Relaxed structures from a DFT study of interstitial F at the (211) twin boundary in θ-CuAl2

They can include metastable forms and reference structures, such as a clean host or a free molecule. Learned potentials proposed many of the starting structures, and made any amorphous part.

A slab (Al96Cu48F), relaxed in r2SCAN with the first 24 atoms held:
145
Lattice="6.8402 -4.8015 0 1.689 9.603 0 0 0 39.64" pbc="T T F"
Cu 1.571 2.317 17.955
Cu 2.416 7.118 17.955
Al 5.417 0.649 18.338
Al 6.262 5.45 18.338
Al 0.703 0.057 18.611
Al 1.547 4.858 18.611
Al 2.96 -1.743 18.666
Al 3.805 3.059 18.666
Al 6.166 -2.003 18.966
Al 7.01 2.799 18.966
Cu 3.075 0.682 19.226
Cu 3.92 5.484 19.226
Cu 1.445 2.041 20.403
Cu 2.289 6.843 20.403
Al 4.431 -0.789 20.708
Al 5.276 4.013 20.708
Al 5.963 -3.666 20.989
Al 6.808 1.135 20.989
Al 1.511 -0.405 21.178
Al 2.356 4.396 21.178
Al 3.778 1.839 21.382
Al 4.623 6.64 21.382
Cu 6.763 -1.296 21.505
Cu 7.607 3.505 21.505
F 4.004 5.299 4.967
Cu 6.216 -1.988 6.492
Cu 7.133 2.829 6.492
Al 4.055 5.844 6.548
Al 3.349 1.026 6.865
Al 6.185 0.456 7.003
Al 7.087 5.242 7.003
Al 2.608 8.311 7.031
Al 1.65 3.533 7.06
Al 3.945 -1.715 7.282
Al 4.918 3.138 7.324
Cu 0.922 1.211 7.466
Cu 1.726 6.024 7.517
Cu 3.279 4.536 8.607
Cu 2.388 -0.275 8.749
Al 6.25 -2.097 8.967
Al 7.126 2.709 9.005
Al 4.751 0.566 9.311
Al 5.595 5.375 9.269
Al 2.406 2.2 9.406
Al 3.251 6.974 9.409
Al 0.923 4.866 9.648
Al 0.066 0.073 9.65
Cu 3.911 -1.769 9.86
Cu 4.761 3.059 9.867
Cu 5.402 -3.226 11.083
Cu 6.238 1.574 11.086
Al 3.251 4.563 11.23
Al 2.411 -0.247 11.28
Al 0.904 2.415 11.58
Al 1.745 7.22 11.585
Al 5.387 -0.757 11.688
Al 6.23 4.058 11.687
Al 3.899 1.907 11.988
Al 4.742 6.686 11.992
Cu 0.055 0.092 12.221
Cu 0.905 4.885 12.204
Cu 2.401 3.425 13.378
Cu 3.237 8.221 13.383
Al 5.399 -3.164 13.62
Al 6.248 1.64 13.613
Al 3.893 -0.518 13.931
Al 4.745 4.284 13.938
Al 1.568 1.1 13.999
Al 2.409 5.899 13.999
Al 6.895 -1.029 14.343
Al 7.73 3.772 14.347
Cu 3.903 1.955 14.548
Cu 4.747 6.754 14.551
Cu 5.388 0.509 15.743
Cu 6.231 5.311 15.754
Al 2.4 3.471 15.91
Al 3.243 8.275 15.91
Al 6.877 -3.41 16.192
Al 7.723 1.39 16.19
Al 4.512 -1.814 16.405
Al 5.358 2.987 16.403
Al 3.06 0.78 16.672
Al 3.902 5.58 16.672
Cu 6.893 -0.929 16.895
Cu 7.739 3.872 16.898
Cu 5.307 0.254 22.738
Cu 6.151 5.055 22.738
Al 1.436 2.012 22.947
Al 2.28 6.812 22.946
Al 5.288 -2.233 23.384
Al 2.982 -0.616 23.352
Al 6.133 2.569 23.385
Al 3.827 4.185 23.353
Al 7.615 -0.129 23.689
Al 8.459 4.672 23.689
Cu 3.783 1.711 23.922
Cu 4.628 6.512 23.922
Cu 2.274 3.173 25.08
Cu 3.119 7.975 25.079
Al 5.281 0.171 25.29
Al 6.125 4.973 25.29
Al 6.776 -2.481 25.613
Al 7.621 2.321 25.614
Al 2.28 0.708 25.735
Al 3.124 5.51 25.734
Al 3.784 -1.953 26.026
Al 4.628 2.848 26.026
Cu 7.619 -0.155 26.242
Cu 8.464 4.646 26.242
Cu 5.279 -3.491 27.417
Cu 6.124 1.311 27.417
Al 2.282 3.126 27.644
Al 3.127 7.928 27.644
Al 6.114 -1.159 28.042
Al 3.774 0.47 27.962
Al 6.959 3.642 28.042
Al 4.618 5.272 27.961
Al 0.789 0.981 28.367
Al 1.634 5.783 28.367
Cu 3.777 -2.001 28.565
Cu 4.622 2.8 28.565
Cu 2.295 -0.527 29.793
Cu 3.14 4.274 29.792
Al 5.291 -3.51 29.981
Al 6.136 1.291 29.981
Al 0.776 3.423 30.212
Al 1.621 8.225 30.213
Al 3.146 1.788 30.336
Al 3.991 6.59 30.335
Al 4.647 -0.866 30.667
Al 5.492 3.935 30.667
Cu 0.77 0.961 30.917
Cu 1.615 5.763 30.917
Cu 6.134 -2.363 32.166
Cu 6.979 2.439 32.165
Al 2.431 -0.305 32.394
Al 3.276 4.495 32.392
Al 6.931 -0.048 32.589
Al 7.777 4.753 32.59
Al 4.586 1.694 32.651
Al 5.431 6.496 32.651
Al 1.739 2.345 32.755
Al 2.584 7.147 32.754
Cu 4.654 -0.754 33.156
Cu 5.499 4.048 33.156

A slab (Al96Cu48F), relaxed in r2SCAN with the first 24 atoms held:
145
Lattice="6.8402 -4.8015 0 1.689 9.603 0 0 0 39.64" pbc="T T F"
Cu 1.571 2.317 17.955
Cu 2.416 7.118 17.955
Al 5.417 0.649 18.338
Al 6.262 5.45 18.338
Al 0.703 0.057 18.611
Al 1.547 4.858 18.611
Al 2.96 -1.743 18.666
Al 3.805 3.059 18.666
Al 6.166 -2.003 18.966
Al 7.01 2.799 18.966
Cu 3.075 0.682 19.226
Cu 3.92 5.484 19.226
Cu 1.445 2.041 20.403
Cu 2.289 6.843 20.403
Al 4.431 -0.789 20.708
Al 5.276 4.013 20.708
Al 5.963 -3.666 20.989
Al 6.808 1.135 20.989
Al 1.511 -0.405 21.178
Al 2.356 4.396 21.178
Al 3.778 1.839 21.382
Al 4.623 6.64 21.382
Cu 6.763 -1.296 21.505
Cu 7.607 3.505 21.505
F 4.389 4.611 5.662
Cu 6.268 -1.993 6.493
Cu 7.167 2.816 6.504
Al 4.088 5.982 6.787
Al 3.417 1.146 6.949
Al 6.202 0.475 6.994
Al 4.909 3.331 7.049
Al 7.206 5.236 7.028
Al 1.652 3.545 7.121
Al 2.623 8.316 7.053
Al 4.027 -1.609 7.252
Cu 0.976 1.219 7.498
Cu 1.747 6.015 7.53
Cu 2.42 -0.276 8.745
Cu 3.276 4.53 8.676
Al 6.27 -2.096 8.975
Al 7.126 2.706 8.987
Al 5.609 5.362 9.219
Al 4.789 0.541 9.322
Al 2.413 2.188 9.463
Al 3.249 6.986 9.451
Al 0.082 0.061 9.655
Al 0.934 4.867 9.678
Cu 4.776 3.038 9.815
Cu 3.927 -1.775 9.853
Cu 5.395 -3.24 11.068
Cu 6.24 1.576 11.084
Al 3.261 4.553 11.241
Al 2.422 -0.249 11.282
Al 0.887 2.418 11.606
Al 1.728 7.224 11.602
Al 5.388 -0.765 11.697
Al 6.221 4.054 11.667
Al 3.91 1.91 11.987
Al 4.745 6.689 11.991
Cu 0.049 0.092 12.218
Cu 0.902 4.888 12.222
Cu 2.404 3.424 13.382
Cu 3.234 8.224 13.38
Al 5.399 -3.165 13.616
Al 6.247 1.645 13.616
Al 3.889 -0.52 13.931
Al 4.747 4.282 13.935
Al 1.562 1.101 14.004
Al 2.41 5.897 14.007
Al 6.892 -1.029 14.347
Al 7.728 3.774 14.347
Cu 3.902 1.953 14.547
Cu 4.746 6.753 14.546
Cu 5.385 0.509 15.743
Cu 6.23 5.312 15.754
Al 2.401 3.471 15.913
Al 3.244 8.273 15.909
Al 6.876 -3.409 16.193
Al 7.721 1.39 16.193
Al 4.511 -1.816 16.403
Al 5.359 2.987 16.405
Al 3.058 0.779 16.673
Al 3.902 5.58 16.672
Cu 6.891 -0.928 16.895
Cu 7.739 3.872 16.897
Cu 5.307 0.254 22.738
Cu 6.151 5.056 22.737
Al 1.437 2.012 22.946
Al 2.281 6.813 22.946
Al 5.288 -2.232 23.384
Al 2.983 -0.616 23.352
Al 6.133 2.569 23.384
Al 3.827 4.186 23.352
Al 7.616 -0.129 23.689
Al 8.459 4.671 23.689
Cu 3.784 1.711 23.921
Cu 4.628 6.512 23.922
Cu 2.275 3.174 25.079
Cu 3.12 7.976 25.079
Al 5.281 0.172 25.29
Al 6.126 4.974 25.29
Al 6.777 -2.48 25.613
Al 7.622 2.322 25.614
Al 2.281 0.709 25.734
Al 3.125 5.51 25.734
Al 3.784 -1.953 26.025
Al 4.629 2.849 26.025
Cu 7.62 -0.154 26.241
Cu 8.465 4.647 26.241
Cu 5.281 -3.49 27.416
Cu 6.125 1.312 27.416
Al 2.283 3.127 27.643
Al 3.128 7.929 27.644
Al 6.115 -1.158 28.041
Al 3.775 0.471 27.961
Al 6.96 3.643 28.041
Al 4.619 5.273 27.96
Al 0.791 0.982 28.366
Al 1.635 5.784 28.366
Cu 3.779 -2 28.564
Cu 4.623 2.801 28.564
Cu 2.297 -0.526 29.792
Cu 3.141 4.276 29.791
Al 5.293 -3.509 29.98
Al 6.137 1.292 29.98
Al 0.778 3.424 30.211
Al 1.622 8.226 30.211
Al 3.148 1.789 30.335
Al 3.992 6.591 30.334
Al 4.648 -0.865 30.666
Al 5.493 3.937 30.666
Cu 0.773 0.963 30.916
Cu 1.617 5.765 30.916
Cu 6.136 -2.361 32.164
Cu 6.98 2.44 32.164
Al 2.434 -0.303 32.393
Al 3.278 4.499 32.392
Al 6.934 -0.046 32.588
Al 7.778 4.755 32.588
Al 5.433 6.498 32.65
Al 4.588 1.696 32.651
Al 1.742 2.348 32.753
Al 2.586 7.15 32.752
Cu 4.657 -0.752 33.156
Cu 5.5 4.05 33.155

A slab (Al96Cu48F), relaxed in r2SCAN with the first 24 atoms held:
145
Lattice="6.8402 -4.8015 0 1.689 9.603 0 0 0 39.64" pbc="T T F"
Cu 1.571 2.317 17.955
Cu 2.416 7.118 17.955
Al 5.417 0.649 18.338
Al 6.262 5.45 18.338
Al 0.703 0.057 18.611
Al 1.547 4.858 18.611
Al 2.96 -1.743 18.666
Al 3.805 3.059 18.666
Al 6.166 -2.003 18.966
Al 7.01 2.799 18.966
Cu 3.075 0.682 19.226
Cu 3.92 5.484 19.226
Cu 1.445 2.041 20.403
Cu 2.289 6.843 20.403
Al 4.431 -0.789 20.708
Al 5.276 4.013 20.708
Al 5.963 -3.666 20.989
Al 6.808 1.135 20.989
Al 1.511 -0.405 21.178
Al 2.356 4.396 21.178
Al 3.778 1.839 21.382
Al 4.623 6.64 21.382
Cu 6.763 -1.296 21.505
Cu 7.607 3.505 21.505
F 2.937 4.539 5.433
Cu 6.312 -1.956 6.486
Cu 7.142 2.845 6.522
Al 3.928 5.68 6.602
Al 1.874 3.607 6.708
Al 3.456 0.958 6.839
Al 6.245 0.437 7.033
Al 7.105 5.273 6.969
Al 2.615 8.293 7.019
Al 3.958 -1.838 7.208
Cu 1.014 1.252 7.391
Al 4.94 3.147 7.383
Cu 1.685 6.06 7.644
Cu 2.422 -0.3 8.688
Cu 3.224 4.503 8.668
Al 6.258 -2.112 8.945
Al 7.127 2.757 9.061
Al 4.76 0.555 9.322
Al 2.398 2.2 9.338
Al 5.611 5.359 9.259
Al 3.254 6.978 9.424
Al 0.115 0.108 9.624
Al 0.89 4.846 9.683
Cu 3.913 -1.787 9.839
Cu 4.753 3.055 9.895
Cu 5.405 -3.235 11.067
Cu 6.227 1.573 11.107
Al 2.408 -0.261 11.246
Al 3.245 4.564 11.25
Al 0.908 2.413 11.559
Al 1.744 7.216 11.599
Al 5.392 -0.772 11.684
Al 6.233 4.061 11.697
Al 3.886 1.886 11.991
Al 4.746 6.685 11.988
Cu 0.064 0.093 12.214
Cu 0.899 4.888 12.226
Cu 2.397 3.416 13.372
Cu 3.244 8.225 13.379
Al 5.401 -3.165 13.609
Al 6.243 1.642 13.626
Al 3.899 -0.518 13.926
Al 4.738 4.284 13.94
Al 1.563 1.1 14.001
Al 2.413 5.898 14.004
Al 6.889 -1.032 14.346
Al 7.736 3.776 14.345
Cu 3.899 1.952 14.549
Cu 4.749 6.757 14.548
Cu 5.385 0.509 15.748
Cu 6.233 5.313 15.749
Al 2.399 3.469 15.909
Al 3.244 8.273 15.91
Al 6.878 -3.411 16.192
Al 7.722 1.392 16.192
Al 4.512 -1.815 16.407
Al 5.357 2.988 16.403
Al 3.057 0.78 16.673
Al 3.901 5.581 16.668
Cu 6.894 -0.929 16.894
Cu 7.738 3.872 16.897
Cu 5.306 0.254 22.738
Cu 6.151 5.056 22.737
Al 1.436 2.012 22.946
Al 2.28 6.813 22.946
Al 5.288 -2.232 23.384
Al 2.982 -0.616 23.352
Al 6.133 2.569 23.385
Al 3.827 4.185 23.352
Al 7.615 -0.129 23.689
Al 8.459 4.672 23.689
Cu 3.783 1.711 23.921
Cu 4.627 6.512 23.921
Cu 2.274 3.174 25.08
Cu 3.119 7.976 25.079
Al 5.28 0.172 25.29
Al 6.125 4.974 25.29
Al 6.776 -2.48 25.613
Al 7.621 2.322 25.614
Al 2.28 0.709 25.735
Al 3.124 5.51 25.734
Al 3.783 -1.952 26.025
Al 4.628 2.849 26.025
Cu 7.619 -0.154 26.241
Cu 8.464 4.648 26.241
Cu 5.279 -3.489 27.416
Cu 6.124 1.312 27.416
Al 2.282 3.127 27.643
Al 3.127 7.929 27.644
Al 6.114 -1.158 28.041
Al 3.774 0.471 27.962
Al 6.959 3.643 28.041
Al 4.618 5.273 27.961
Al 0.789 0.983 28.366
Al 1.633 5.784 28.366
Cu 3.777 -2 28.565
Cu 4.622 2.802 28.564
Cu 2.295 -0.525 29.793
Cu 3.14 4.276 29.791
Al 5.291 -3.508 29.981
Al 6.136 1.293 29.981
Al 0.776 3.425 30.211
Al 1.62 8.227 30.211
Al 3.146 1.79 30.335
Al 3.99 6.592 30.334
Al 4.647 -0.864 30.667
Al 5.492 3.938 30.666
Cu 0.77 0.964 30.916
Cu 1.615 5.765 30.916
Cu 6.134 -2.361 32.165
Cu 6.979 2.441 32.165
Al 2.432 -0.302 32.393
Al 3.276 4.498 32.392
Al 6.932 -0.046 32.588
Al 7.777 4.756 32.589
Al 5.431 6.499 32.65
Al 4.586 1.697 32.651
Al 1.739 2.348 32.754
Al 2.585 7.15 32.752
Cu 4.655 -0.751 33.156
Cu 5.499 4.051 33.155

A slab (Al96Cu48F), relaxed in r2SCAN with the first 24 atoms held:
145
Lattice="6.8402 -4.8015 0 1.689 9.603 0 0 0 39.64" pbc="T T F"
Cu 1.571 2.317 17.955
Cu 2.416 7.118 17.955
Al 5.417 0.649 18.338
Al 6.262 5.45 18.338
Al 0.703 0.057 18.611
Al 1.547 4.858 18.611
Al 2.96 -1.743 18.666
Al 3.805 3.059 18.666
Al 6.166 -2.003 18.966
Al 7.01 2.799 18.966
Cu 3.075 0.682 19.226
Cu 3.92 5.484 19.226
Cu 1.445 2.041 20.403
Cu 2.289 6.843 20.403
Al 4.431 -0.789 20.708
Al 5.276 4.013 20.708
Al 5.963 -3.666 20.989
Al 6.808 1.135 20.989
Al 1.511 -0.405 21.178
Al 2.356 4.396 21.178
Al 3.778 1.839 21.382
Al 4.623 6.64 21.382
Cu 6.763 -1.296 21.505
Cu 7.607 3.505 21.505
F 1.616 -0.968 5.043
Cu 6.321 -1.954 6.491
Cu 7.145 2.843 6.536
Al 2.695 8.384 6.591
Al 3.362 1.115 6.89
Al 4.285 5.881 6.91
Al 6.257 0.486 7.018
Al 7.099 5.264 7.018
Al 1.754 3.548 7.059
Al 4.109 -1.54 7.272
Al 4.903 3.229 7.282
Cu 1.839 6.079 7.448
Cu 0.918 1.237 7.52
Cu 2.373 -0.309 8.636
Cu 3.255 4.547 8.739
Al 6.289 -2.064 8.996
Al 7.117 2.718 8.994
Al 4.764 0.567 9.313
Al 5.626 5.359 9.33
Al 2.409 2.188 9.428
Al 3.237 7.026 9.378
Al 0.075 0.077 9.65
Al 0.939 4.902 9.642
Cu 3.919 -1.743 9.848
Cu 4.76 3.047 9.876
Cu 5.397 -3.213 11.086
Cu 6.246 1.575 11.085
Al 2.405 -0.241 11.235
Al 3.259 4.564 11.278
Al 0.898 2.419 11.592
Al 1.745 7.224 11.588
Al 5.386 -0.746 11.695
Al 6.246 4.047 11.7
Al 3.9 1.89 11.996
Al 4.746 6.712 11.984
Cu 0.063 0.095 12.214
Cu 0.905 4.894 12.215
Cu 2.397 3.425 13.381
Cu 3.248 8.228 13.376
Al 5.403 -3.159 13.616
Al 6.248 1.639 13.619
Al 3.897 -0.513 13.934
Al 4.741 4.287 13.93
Al 1.566 1.101 14.002
Al 2.408 5.907 14.003
Al 6.89 -1.026 14.349
Al 7.74 3.776 14.342
Cu 4.748 6.758 14.546
Cu 3.904 1.959 14.553
Cu 5.388 0.511 15.748
Cu 6.231 5.312 15.745
Al 2.399 3.475 15.912
Al 3.246 8.274 15.911
Al 6.879 -3.41 16.192
Al 7.724 1.39 16.192
Al 4.513 -1.813 16.404
Al 5.357 2.988 16.41
Al 3.058 0.782 16.671
Al 3.904 5.585 16.672
Cu 6.893 -0.929 16.898
Cu 7.739 3.873 16.894
Cu 5.306 0.254 22.738
Cu 6.151 5.055 22.738
Al 1.436 2.011 22.946
Al 2.281 6.813 22.946
Al 5.288 -2.232 23.384
Al 2.982 -0.616 23.352
Al 6.132 2.569 23.384
Al 3.827 4.186 23.352
Al 7.615 -0.129 23.689
Al 8.459 4.672 23.689
Cu 3.783 1.71 23.922
Cu 4.628 6.512 23.921
Cu 2.275 3.174 25.079
Cu 3.119 7.975 25.08
Al 5.281 0.172 25.29
Al 6.125 4.973 25.29
Al 6.777 -2.48 25.613
Al 7.621 2.322 25.614
Al 2.28 0.709 25.734
Al 3.125 5.51 25.735
Al 3.784 -1.953 26.025
Al 4.628 2.849 26.025
Cu 7.62 -0.154 26.241
Cu 8.464 4.647 26.241
Cu 5.28 -3.49 27.416
Cu 6.124 1.312 27.416
Al 2.283 3.127 27.644
Al 3.127 7.928 27.643
Al 6.115 -1.159 28.041
Al 3.774 0.471 27.961
Al 6.959 3.643 28.041
Al 4.619 5.272 27.962
Al 0.79 0.982 28.366
Al 1.634 5.783 28.366
Cu 3.778 -2 28.564
Cu 4.622 2.801 28.565
Cu 2.296 -0.526 29.792
Cu 3.14 4.275 29.793
Al 5.292 -3.509 29.98
Al 6.136 1.293 29.981
Al 0.776 3.424 30.211
Al 1.621 8.225 30.211
Al 3.146 1.789 30.334
Al 3.991 6.591 30.335
Al 4.648 -0.865 30.666
Al 5.492 3.937 30.666
Cu 0.771 0.962 30.916
Cu 1.616 5.764 30.916
Cu 6.135 -2.362 32.165
Cu 6.979 2.44 32.165
Al 2.432 -0.304 32.392
Al 3.277 4.499 32.393
Al 6.933 -0.047 32.588
Al 4.587 1.696 32.65
Al 7.776 4.755 32.587
Al 5.432 6.497 32.65
Al 1.741 2.347 32.752
Al 2.584 7.148 32.754
Cu 4.655 -0.752 33.155
Cu 5.5 4.049 33.156

A slab (Al96Cu48F), relaxed in r2SCAN with the first 24 atoms held:
145
Lattice="6.8402 -4.8015 0 1.689 9.603 0 0 0 39.64" pbc="T T F"
Cu 1.571 2.317 17.955
Cu 2.416 7.118 17.955
Al 5.417 0.649 18.338
Al 6.262 5.45 18.338
Al 0.703 0.057 18.611
Al 1.547 4.858 18.611
Al 2.96 -1.743 18.666
Al 3.805 3.059 18.666
Al 6.166 -2.003 18.966
Al 7.01 2.799 18.966
Cu 3.075 0.682 19.226
Cu 3.92 5.484 19.226
Cu 1.445 2.041 20.403
Cu 2.289 6.843 20.403
Al 4.431 -0.789 20.708
Al 5.276 4.013 20.708
Al 5.963 -3.666 20.989
Al 6.808 1.135 20.989
Al 1.511 -0.405 21.178
Al 2.356 4.396 21.178
Al 3.778 1.839 21.382
Al 4.623 6.64 21.382
Cu 6.763 -1.296 21.505
Cu 7.607 3.505 21.505
F 6.33 1.265 5.169
Cu 7.125 2.879 6.391
Cu 6.257 -2.061 6.474
Al 6.208 0.391 6.664
Al 3.338 1.178 6.889
Al 4.187 5.971 6.929
Al 7.022 5.26 6.993
Al 1.633 3.556 7.107
Al 2.555 8.32 7.057
Al 4.06 -1.48 7.196
Al 4.873 3.339 7.28
Cu 0.906 1.192 7.497
Cu 1.727 6.025 7.524
Cu 2.407 -0.258 8.722
Cu 3.22 4.548 8.748
Al 7.071 2.705 8.898
Al 6.278 -2.101 8.979
Al 4.838 0.561 9.201
Al 5.606 5.356 9.32
Al 2.409 2.185 9.44
Al 3.235 7.007 9.451
Al 0.055 0.037 9.654
Al 0.914 4.86 9.679
Cu 3.929 -1.747 9.819
Cu 4.753 3.047 9.861
Cu 6.243 1.572 11.038
Cu 5.396 -3.221 11.068
Al 2.41 -0.248 11.263
Al 3.258 4.566 11.289
Al 0.891 2.427 11.596
Al 1.732 7.225 11.608
Al 5.381 -0.745 11.675
Al 6.233 4.044 11.694
Al 3.909 1.898 11.995
Al 4.751 6.712 11.992
Cu 0.054 0.091 12.213
Cu 0.894 4.899 12.227
Cu 2.396 3.422 13.387
Cu 3.249 8.231 13.385
Al 5.396 -3.162 13.61
Al 6.244 1.639 13.608
Al 3.902 -0.519 13.928
Al 4.74 4.283 13.929
Al 1.565 1.101 14.003
Al 2.412 5.904 14.004
Al 6.888 -1.027 14.344
Al 7.733 3.771 14.339
Cu 3.908 1.951 14.549
Cu 4.748 6.756 14.556
Cu 5.388 0.507 15.749
Cu 6.232 5.308 15.746
Al 2.404 3.471 15.911
Al 3.245 8.275 15.912
Al 6.879 -3.413 16.192
Al 7.725 1.388 16.194
Al 4.515 -1.817 16.407
Al 5.358 2.985 16.405
Al 3.061 0.782 16.674
Al 3.902 5.58 16.673
Cu 6.895 -0.931 16.895
Cu 7.739 3.871 16.893
Cu 5.306 0.254 22.737
Cu 6.151 5.056 22.738
Al 1.437 2.012 22.946
Al 2.281 6.813 22.946
Al 5.288 -2.232 23.384
Al 2.982 -0.615 23.352
Al 6.133 2.57 23.385
Al 3.827 4.186 23.353
Al 7.616 -0.129 23.689
Al 8.459 4.672 23.689
Cu 3.784 1.711 23.922
Cu 4.628 6.513 23.921
Cu 2.275 3.174 25.08
Cu 3.119 7.976 25.08
Al 5.281 0.173 25.29
Al 6.125 4.974 25.291
Al 6.777 -2.48 25.613
Al 7.622 2.322 25.615
Al 2.28 0.709 25.734
Al 3.125 5.511 25.734
Al 3.784 -1.952 26.025
Al 4.629 2.849 26.026
Cu 7.62 -0.154 26.241
Cu 8.465 4.648 26.242
Cu 5.28 -3.489 27.416
Cu 6.125 1.312 27.417
Al 2.283 3.127 27.643
Al 3.128 7.929 27.644
Al 6.116 -1.158 28.041
Al 3.775 0.471 27.961
Al 6.96 3.644 28.042
Al 4.619 5.273 27.961
Al 0.79 0.983 28.367
Al 1.635 5.784 28.366
Cu 3.779 -2 28.565
Cu 4.623 2.802 28.565
Cu 2.297 -0.526 29.792
Cu 3.141 4.276 29.792
Al 5.293 -3.508 29.981
Al 6.137 1.293 29.981
Al 0.778 3.424 30.211
Al 1.622 8.226 30.211
Al 3.148 1.79 30.335
Al 3.992 6.591 30.335
Al 4.649 -0.864 30.667
Al 5.493 3.938 30.666
Cu 0.772 0.963 30.916
Cu 1.617 5.765 30.917
Cu 6.136 -2.361 32.165
Cu 6.981 2.441 32.165
Al 2.434 -0.302 32.393
Al 3.278 4.499 32.393
Al 6.933 -0.046 32.587
Al 7.778 4.755 32.588
Al 5.433 6.498 32.65
Al 4.588 1.696 32.651
Al 1.742 2.348 32.753
Al 2.587 7.15 32.752
Cu 4.656 -0.752 33.156
Cu 5.501 4.05 33.156

A slab (Al96Cu48F), relaxed in r2SCAN with the first 24 atoms held:
145
Lattice="6.8402 -4.8015 0 1.689 9.603 0 0 0 39.64" pbc="T T F"
Cu 1.571 2.317 17.955
Cu 2.416 7.118 17.955
Al 5.417 0.649 18.338
Al 6.262 5.45 18.338
Al 0.703 0.057 18.611
Al 1.547 4.858 18.611
Al 2.96 -1.743 18.666
Al 3.805 3.059 18.666
Al 6.166 -2.003 18.966
Al 7.01 2.799 18.966
Cu 3.075 0.682 19.226
Cu 3.92 5.484 19.226
Cu 1.445 2.041 20.403
Cu 2.289 6.843 20.403
Al 4.431 -0.789 20.708
Al 5.276 4.013 20.708
Al 5.963 -3.666 20.989
Al 6.808 1.135 20.989
Al 1.511 -0.405 21.178
Al 2.356 4.396 21.178
Al 3.778 1.839 21.382
Al 4.623 6.64 21.382
Cu 6.763 -1.296 21.505
Cu 7.607 3.505 21.505
F 3.01 4.069 5.261
Al 4.522 4.308 6.303
Cu 6.371 -1.852 6.369
Al 1.815 3.702 6.67
Cu 6.508 3.006 6.795
Al 6.913 5.619 6.77
Al 6.396 0.492 7.042
Al 4.257 -1.008 7.06
Al 4.166 6.729 7.241
Al 2.072 8.583 7.171
Al 4.01 1.857 7.349
Cu 1.008 1.393 7.392
Cu 1.696 6.225 7.565
Cu 2.414 -0.211 8.522
Cu 3.24 4.582 8.556
Al 6.238 -2.014 8.898
Al 7.187 2.799 9.194
Al 5.641 5.302 9.177
Al 4.766 0.489 9.447
Al 2.305 2.287 9.419
Al 0.166 0.245 9.641
Al 3.094 7.025 9.621
Cu 3.811 -1.792 9.706
Al 0.932 4.893 9.673
Cu 4.731 3.014 9.754
Cu 5.352 -3.199 10.986
Cu 6.207 1.567 11.118
Al 2.395 -0.237 11.21
Al 3.244 4.542 11.197
Al 0.851 2.449 11.614
Al 5.376 -0.787 11.729
Al 6.183 4.081 11.65
Al 1.641 7.251 11.754
Al 3.874 1.899 11.975
Al 4.721 6.713 11.965
Cu 0.042 0.132 12.196
Cu 0.901 4.899 12.245
Cu 2.409 3.434 13.375
Cu 3.241 8.256 13.385
Al 5.386 -3.144 13.576
Al 6.245 1.648 13.639
Al 3.887 -0.514 13.936
Al 4.748 4.285 13.921
Al 1.555 1.118 13.998
Al 2.413 5.899 14.031
Al 7.738 3.799 14.344
Al 6.889 -1.034 14.353
Cu 3.9 1.956 14.538
Cu 4.742 6.755 14.528
Cu 5.381 0.51 15.749
Cu 6.236 5.32 15.735
Al 2.402 3.47 15.914
Al 3.242 8.276 15.909
Al 6.881 -3.408 16.195
Al 7.715 1.395 16.202
Al 4.511 -1.816 16.401
Al 5.357 2.992 16.397
Al 3.053 0.782 16.669
Al 3.907 5.585 16.666
Cu 6.894 -0.927 16.898
Cu 7.735 3.877 16.898
Cu 5.306 0.253 22.738
Cu 6.151 5.055 22.738
Al 1.438 2.011 22.945
Al 2.281 6.812 22.946
Al 5.287 -2.233 23.384
Al 2.981 -0.618 23.352
Al 6.133 2.568 23.385
Al 3.826 4.184 23.352
Al 7.615 -0.13 23.689
Al 8.459 4.669 23.689
Cu 3.783 1.709 23.922
Cu 4.627 6.511 23.921
Cu 2.274 3.172 25.079
Cu 3.119 7.974 25.08
Al 5.28 0.17 25.29
Al 6.124 4.971 25.291
Al 6.776 -2.482 25.613
Al 7.621 2.319 25.614
Al 2.28 0.707 25.733
Al 3.124 5.508 25.734
Al 3.783 -1.955 26.025
Al 4.628 2.846 26.026
Cu 7.619 -0.157 26.242
Cu 8.463 4.645 26.241
Cu 5.279 -3.492 27.416
Cu 6.124 1.309 27.417
Al 2.283 3.124 27.643
Al 3.127 7.926 27.643
Al 6.115 -1.162 28.043
Al 3.774 0.468 27.961
Al 6.959 3.64 28.042
Al 4.618 5.269 27.961
Al 0.789 0.98 28.366
Al 1.634 5.781 28.367
Cu 3.778 -2.004 28.565
Cu 4.622 2.798 28.565
Cu 2.295 -0.529 29.791
Cu 3.14 4.272 29.791
Al 5.291 -3.513 29.981
Al 6.136 1.289 29.981
Al 0.777 3.42 30.213
Al 1.621 8.222 30.212
Al 3.146 1.786 30.336
Al 3.99 6.588 30.335
Al 4.647 -0.869 30.667
Al 5.492 3.933 30.666
Cu 0.771 0.959 30.916
Cu 1.615 5.761 30.917
Cu 6.135 -2.366 32.167
Cu 6.979 2.436 32.166
Al 2.431 -0.309 32.392
Al 3.276 4.493 32.392
Al 6.933 -0.051 32.59
Al 7.778 4.751 32.589
Al 5.431 6.494 32.649
Al 4.586 1.692 32.651
Al 1.74 2.341 32.756
Al 2.584 7.143 32.756
Cu 4.654 -0.756 33.155
Cu 5.499 4.046 33.155
